Relaxed surfaces of NiFe2O4 (Imma)

Miller indices refer to the conventional cell with roughly a = 5.9 Å, b = 11.8 Å, c = 8.4 Å. A slab's termination, or an adsorbate's site, needn't be the most stable one. Unless it was free, the lattice is the bulk crystal's, which may come from another functional.

A (001) slab (24 Fe, 12 Ni and 48 O atoms, net moment 23.7 μB), relaxed in r2SCAN with the first 30 atoms held:
84
Lattice="5.8664 0 0 0 11.8858 0 0 0 26.5818" pbc="T T F"
Fe 2.933 7.339 11.217
Fe 2.933 10.49 11.217
O 0 2.971 12.042
O 0 0.095 12.183
O 0 5.848 12.183
O 0 8.914 12.245
O 2.933 0.095 12.333
Ni 1.467 1.516 12.258
Ni 4.4 1.516 12.258
Ni 1.467 4.427 12.258
Ni 4.4 4.427 12.258
O 2.933 5.848 12.333
O 2.933 8.914 12.271
O 2.933 2.971 12.473
Fe 0 7.339 13.299
Fe 0 10.49 13.299
Fe 2.933 8.914 14.179
Fe 2.933 0 14.332
O 1.549 1.472 14.324
O 4.318 1.472 14.324
O 1.549 4.471 14.324
O 4.318 4.471 14.324
Fe 2.933 5.943 14.332
O 1.549 7.415 14.339
O 4.318 7.415 14.339
O 1.549 10.414 14.339
O 4.318 10.414 14.339
Fe 2.933 2.971 14.484
Fe 0 1.396 15.365
Fe 0 4.547 15.365
O 2.933 8.89 7.9
O 2.933 5.951 7.968
O 2.933 3.185 8.081
O 0 3.394 8.16
O 0 6.061 8.193
Ni 1.536 7.486 8.191
Ni 4.331 7.486 8.191
Ni 1.526 10.333 8.203
Ni 4.341 10.333 8.203
O 0 11.508 8.217
O 2.933 11.661 8.151
Fe 1.551 4.529 8.294
Fe 4.316 4.529 8.294
O 0 8.853 8.281
Fe 2.933 1.441 8.976
Fe 0 2.897 10.031
Fe 0 0.022 10.06
O 1.401 1.47 10.127
O 4.465 1.47 10.127
O 1.348 4.517 10.195
O 4.519 4.516 10.195
O 1.387 7.437 10.194
O 4.479 7.437 10.194
O 1.385 10.363 10.22
O 4.482 10.363 10.22
Fe 0 5.953 10.253
Fe 0 8.933 10.335
O 0 2.972 16.388
O 2.933 6.018 16.362
O 0 6.054 16.443
Ni 1.464 7.413 16.385
Ni 4.403 7.413 16.385
O 0 8.914 16.436
O 2.933 8.913 16.37
Ni 1.464 10.416 16.384
Ni 4.403 10.415 16.384
O 0 11.775 16.444
O 2.933 11.811 16.363
O 2.933 2.972 16.467
Fe 2.933 1.385 17.566
Fe 2.933 4.558 17.565
Fe 0 2.971 18.246
Fe 0 5.946 18.378
Fe 0 8.914 18.367
Fe 0 11.882 18.378
O 1.302 1.453 18.486
O 4.564 1.453 18.486
O 1.303 4.49 18.486
O 4.564 4.49 18.485
O 1.391 7.517 18.495
O 4.477 7.516 18.495
Fe 2.933 8.915 18.451
O 1.39 10.313 18.495
O 4.475 10.312 18.495

A (120) slab (40 Fe, 20 Ni and 80 O atoms, net moment 40 μB), relaxed in r2SCAN:
140
Lattice="8.2946 0 0 0 16.7013 0 0 0 24.4508" pbc="T T F"
Fe 2.623 1.635 7.838
O 2.348 3.579 7.773
Fe 5.672 9.986 7.838
O 5.946 11.929 7.773
O 6.384 0.108 8.007
O 0.035 1.947 8.028
O 4.179 6.17 8.014
O 6.303 8.288 8.013
O 1.91 8.459 8.007
O 8.26 10.297 8.028
O 4.116 14.521 8.014
O 1.991 16.638 8.013
Ni 6.342 2.104 8.13
O 5.989 4.133 8.101
O 8.133 6.429 8.136
Ni 1.952 10.454 8.13
O 2.306 12.484 8.101
O 0.162 14.779 8.136
O 4.375 2.025 8.174
Fe 4.072 4.312 8.193
Ni 6.175 6.2 8.151
Fe 0.044 8.332 8.181
O 3.919 10.376 8.174
Fe 4.223 12.663 8.193
Ni 2.119 14.551 8.151
Fe 8.25 16.683 8.181
Fe 3.1 7.369 8.906
Fe 5.194 15.72 8.906
Fe 0.95 3.216 9.01
Fe 7.344 11.567 9.01
O 2.182 1.973 9.996
Fe 0.128 6.211 10.037
O 2.053 6.196 10.05
O 6.112 10.324 9.996
O 6.242 14.547 10.05
Fe 8.166 14.562 10.037
O 6.22 2.141 10.135
O 4.144 4.068 10.149
O 8.233 8.262 10.15
O 2.074 10.492 10.135
O 4.151 12.419 10.149
O 0.062 16.613 10.15
O 4.178 0.014 10.176
Fe 4.249 2.027 10.162
Ni 6.198 4.177 10.167
O 8.26 4.214 10.201
O 6.372 6.225 10.196
Ni 6.186 8.257 10.162
O 4.116 8.365 10.176
Fe 4.046 10.377 10.162
Ni 2.097 12.528 10.167
O 0.034 12.564 10.201
O 1.923 14.576 10.196
Ni 2.109 16.607 10.162
Fe 7.327 1.066 11.169
Fe 3.084 5.154 11.231
Fe 0.967 9.417 11.169
Fe 5.21 13.505 11.231
O 4.156 1.978 12.14
O 4.138 10.328 12.14
Ni 2.09 2.012 12.181
O 1.994 4.042 12.245
Fe 0 4.121 12.225
O 6.301 4.2 12.206
O 8.239 6.119 12.167
O 2.063 8.297 12.225
Fe 3.961 8.297 12.225
O 5.977 8.297 12.225
Ni 6.204 10.362 12.181
O 6.301 12.393 12.245
Fe 0 12.472 12.225
O 1.994 12.551 12.206
O 0.056 14.47 12.167
O 2.318 16.647 12.225
Fe 4.334 16.647 12.225
O 6.232 16.647 12.225
O 0.056 2.123 12.284
Ni 6.204 6.231 12.27
O 4.138 6.265 12.311
O 8.239 10.474 12.284
Ni 2.09 14.581 12.27
O 4.156 14.615 12.311
Fe 5.21 3.088 13.22
Fe 3.084 11.439 13.22
Fe 0.967 7.176 13.282
Fe 7.327 15.527 13.282
O 0.034 4.029 14.25
O 8.26 12.379 14.25
O 1.923 2.017 14.255
Ni 2.097 4.065 14.284
O 4.151 4.174 14.302
O 2.074 6.101 14.316
Fe 4.046 6.216 14.289
O 4.116 8.228 14.274
Ni 6.186 8.336 14.289
O 8.233 8.331 14.301
O 6.372 10.368 14.255
Ni 6.198 12.416 14.284
O 4.144 12.525 14.302
O 6.22 14.452 14.316
Fe 4.249 14.566 14.289
O 4.178 16.579 14.274
O 0.062 16.682 14.301
Ni 2.109 16.687 14.289
O 6.242 2.046 14.401
Fe 8.166 2.031 14.414
Fe 0.128 10.382 14.414
O 2.053 10.397 14.401
O 6.112 6.269 14.454
O 2.182 14.62 14.454
Fe 7.344 5.026 15.441
Fe 0.95 13.377 15.441
Fe 5.194 0.873 15.545
Fe 3.1 9.224 15.545
O 0.162 1.814 16.315
Ni 2.119 2.042 16.299
Fe 4.223 3.93 16.258
O 2.306 4.109 16.349
Ni 1.952 6.139 16.321
O 3.919 6.217 16.276
Fe 0.044 8.261 16.27
O 8.133 10.164 16.315
Ni 6.175 10.393 16.299
Fe 4.072 12.281 16.258
O 5.989 12.46 16.349
Ni 6.342 14.489 16.321
O 4.375 14.568 16.276
Fe 8.25 16.611 16.27
O 4.116 2.073 16.437
O 8.26 6.296 16.422
O 1.91 8.134 16.444
O 6.303 8.305 16.438
O 4.179 10.423 16.437
O 0.035 14.646 16.422
O 6.384 16.485 16.444
O 1.991 16.656 16.438
Fe 5.672 6.607 16.613
Fe 2.623 14.958 16.613
O 5.946 4.664 16.677
O 2.348 13.014 16.677

A (001) slab (24 Fe, 12 Ni and 48 O atoms, net moment 22.9 μB), relaxed in r2SCAN with the first 39 atoms held:
84
Lattice="5.8664 0 0 0 11.8858 0 0 0 26.8106" pbc="T T F"
O 2.933 8.914 11.217
O 0 2.971 11.446
O 2.933 2.971 11.42
O 2.933 6.038 11.358
Ni 1.467 7.459 11.433
Ni 4.4 7.459 11.433
Ni 1.467 10.37 11.433
Ni 4.4 10.37 11.433
O 2.933 11.791 11.358
O 0 6.038 11.508
O 0 11.791 11.508
O 0 8.914 11.648
Fe 2.933 1.396 12.473
Fe 2.933 4.547 12.473
Fe 0 2.971 13.354
Fe 0 0 13.506
O 1.384 1.472 13.514
O 4.482 1.472 13.514
O 1.384 4.471 13.514
O 4.482 4.471 13.514
Fe 0 5.943 13.506
O 1.384 7.415 13.499
O 4.482 7.415 13.499
O 1.384 10.414 13.499
O 4.482 10.414 13.499
Fe 0 8.914 13.659
Fe 2.933 7.339 14.539
Fe 2.933 10.49 14.539
O 0 2.971 15.365
O 0 0.095 15.505
O 0 5.848 15.505
Ni 1.467 1.516 15.58
Ni 4.4 1.516 15.58
Ni 1.467 4.427 15.58
Ni 4.4 4.427 15.58
O 0 8.914 15.567
O 2.933 8.914 15.593
O 2.933 0.095 15.655
O 2.933 5.848 15.655
O 0 2.971 7.149
O 0 0.288 7.326
O 0 5.655 7.326
O 0 8.914 7.281
O 2.933 0.384 7.4
Ni 1.419 1.565 7.391
Ni 4.448 1.565 7.391
O 2.933 2.971 7.436
Ni 1.419 4.378 7.391
Ni 4.448 4.378 7.391
O 2.933 5.559 7.4
Fe 0 7.321 8.159
Fe 0 10.508 8.159
Fe 2.933 5.982 9.249
Fe 2.933 11.847 9.249
O 1.566 7.442 9.292
O 4.3 7.442 9.292
Fe 2.933 8.914 9.312
O 1.566 10.387 9.292
O 4.3 10.387 9.292
O 1.555 1.512 9.404
O 4.312 1.512 9.404
O 1.555 4.43 9.404
O 4.312 4.43 9.404
Fe 2.933 2.971 9.544
Fe 0 1.396 10.395
Fe 0 4.547 10.395
O 2.933 2.971 15.716
Fe 0 7.348 16.683
Fe 0 10.48 16.683
Fe 2.933 8.914 17.444
Fe 2.933 2.971 17.633
Fe 2.933 6.062 17.556
Fe 2.933 11.766 17.556
O 1.584 7.427 17.677
O 4.283 7.427 17.677
O 1.584 10.402 17.677
O 4.283 10.402 17.677
O 1.627 1.455 17.756
O 4.24 1.455 17.756
O 1.627 4.487 17.756
O 4.24 4.487 17.756
Fe 0 1.735 18.592
Fe 0 4.208 18.592
O 0 2.971 19.926

A (130) slab (32 Fe, 16 Ni and 64 O atoms, net moment 32 μB), relaxed in r2SCAN with the first 42 atoms held:
112
Lattice="8.2946 0 0 -4.1473 10.6184 0 0 0 26.9375" pbc="T T F"
O 4.155 1.219 11.192
Ni 6.221 1.262 11.274
O -0.007 1.355 11.284
Fe -1.033 6.538 11.323
O -2.06 9.851 11.659
Fe -0.153 9.851 11.659
O 1.858 9.851 11.659
Fe 3.114 2.545 11.995
O 4.14 7.728 12.035
Ni 2.074 7.821 12.045
O 0.007 7.864 12.127
O 2.149 5.81 12.402
Fe 4.147 5.757 12.48
O -2.149 5.704 12.558
O -0.007 3.649 12.833
Ni 6.221 3.693 12.915
O 4.155 3.786 12.925
Fe -3.114 8.969 12.965
Fe 0.153 1.663 13.301
O 2.06 1.663 13.301
O 6.436 1.663 13.301
Fe 1.033 4.976 13.637
O 0.007 10.159 13.676
Ni 2.074 10.251 13.686
O 4.14 10.295 13.768
O 1.999 8.241 14.043
Fe 0 8.188 14.122
O -1.999 8.135 14.2
O 4.155 6.08 14.475
Fe 3.114 0.781 14.607
Ni -2.074 6.124 14.557
O -0.007 6.216 14.567
O 2.087 4.094 14.943
Fe 3.994 4.094 14.943
O 6.005 4.094 14.943
O -0.007 1.971 15.318
Ni 6.221 2.064 15.328
Fe 3.114 7.407 15.278
O 4.155 2.107 15.41
O 6.296 0.053 15.685
Fe 0 0 15.763
O -2.149 10.565 15.842
O 0.144 0.239 7.104
Ni 2.074 0.091 7.331
O 3.966 0.102 7.324
O -2.172 8.774 7.4
O 2.085 8.803 7.657
Fe 4.037 9.067 7.668
O -0.067 6.967 7.838
Fe 0.123 8.95 7.872
O 4.199 7.12 8.032
Ni 2.15 6.88 8.081
Fe -2.091 7.002 8.098
Fe 7.593 1.443 8.22
O -1.947 5.044 8.275
O 1.867 4.973 8.381
Fe -0.054 5.077 8.492
O 4.107 2.881 8.795
O 0.074 3.045 8.767
Ni 2.143 3.029 8.831
O 2.136 0.994 9.081
Fe 4.22 0.998 9.065
O 6.18 0.83 9.245
Fe 5.21 4.149 9.532
O 4.145 9.403 9.608
Ni 2.1 9.435 9.685
O 0.085 9.526 9.685
O -2.136 7.289 10.007
O 2.276 7.379 10.044
Fe 4.267 7.39 10.074
Fe 1.068 0.13 10.355
O 0.03 5.295 10.438
Ni 2.081 5.356 10.445
O 4.141 5.394 10.485
Fe -0.05 3.3 10.835
O 1.969 3.366 10.781
O 6.289 3.295 10.858
O 0.041 8.516 16.136
Fe 1.049 3.186 16.234
Ni -2.048 8.576 16.181
O 4.166 8.652 16.164
Fe 0.117 6.5 16.543
O -1.87 6.558 16.555
O 2.109 6.584 16.752
O 4.207 4.4 16.913
O 0.003 4.537 16.959
Ni 6.251 4.49 16.986
Fe 1.083 9.831 16.982
Fe 4.223 2.476 17.345
O 2.178 2.373 17.449
O 6.193 2.467 17.351
O 0.011 0.309 17.84
O 4.153 0.471 17.847
Ni 2.096 0.345 17.902
Fe 3.325 5.52 18.081
Fe 4.104 8.934 18.116
O -2.285 8.926 18.193
O 2.193 9.049 18.327
O -0.035 6.8 18.592
Ni -2.097 6.977 18.557
Fe 7.225 1.64 18.725
O 4.106 7.077 18.741
Fe 1.733 7.277 18.714
Fe -0.102 4.744 18.936
O -1.921 5.094 18.919
O 1.886 4.993 19.167
O 4.036 2.888 19.337
O 0.082 2.935 19.399
Ni 2.053 2.91 19.366
Fe 4.222 1.159 19.695
O 2.483 0.933 19.861
O 5.939 0.994 19.895

A (110) slab (16 Fe, 8 Ni and 32 O atoms, net moment 16 μB), relaxed in r2SCAN with the first 21 atoms held:
56
Lattice="7.818 0 0 -3.418 7.0313 0 0 0 24.0832" pbc="T T F"
O 3.896 2.445 10.278
Ni 2.803 0.692 10.371
Fe 0.591 3.304 10.398
O -1.776 6.012 10.426
Fe 0 0 11.015
O 3.268 5.382 10.974
O 1.132 1.649 11.057
O 6.176 1.019 11.605
Fe 3.809 3.727 11.633
Ni 1.597 6.339 11.66
O 0.504 4.586 11.753
O 3.244 0.162 12.331
O 5.566 3.871 12.331
Fe -1.24 5.488 12.331
O -2.814 6.662 12.908
Ni 1.702 1.381 13.001
Fe 6.205 2.228 13.028
O 2.734 3.173 13.056
Fe 1.1 4.204 13.646
O 2.088 5.944 13.604
O 0.111 2.465 13.688
O 0.504 2.658 6.759
O 1.86 5.884 7.172
Fe 0.807 4.359 7.279
O -0.681 5.414 7.689
Fe 0.561 1.252 7.837
O 4.77 1.674 7.834
Ni 0.436 7.001 7.825
O 2.325 1.102 8.38
O 4.259 4.513 8.354
Fe 3.418 2.852 8.457
O 1.695 3.836 8.982
Fe -1.862 4.824 8.964
Ni 2.729 5.649 8.974
O 7.249 0.398 9.056
Fe 5.655 1.52 9.588
O -1.121 3.146 9.592
O 1.154 6.846 9.735
Ni 3.942 0.014 14.24
O 4.971 1.783 14.332
O -0.543 5.229 14.259
Fe 3.81 6.214 14.315
O 2.332 1.194 14.999
Fe 3.419 2.945 15.14
O 4.392 4.587 15.119
O 7.257 0.465 15.637
Ni 0.549 2.046 15.553
O 1.633 3.765 15.625
Fe -1.649 4.668 15.736
Fe 5.688 1.459 16.134
O 1.306 6.764 16.185
O -1.036 3.006 16.303
Ni 3.004 0.524 16.748
Fe 0.809 5.05 16.662
O 4.018 2.181 16.83
O -0.936 5.744 17.111
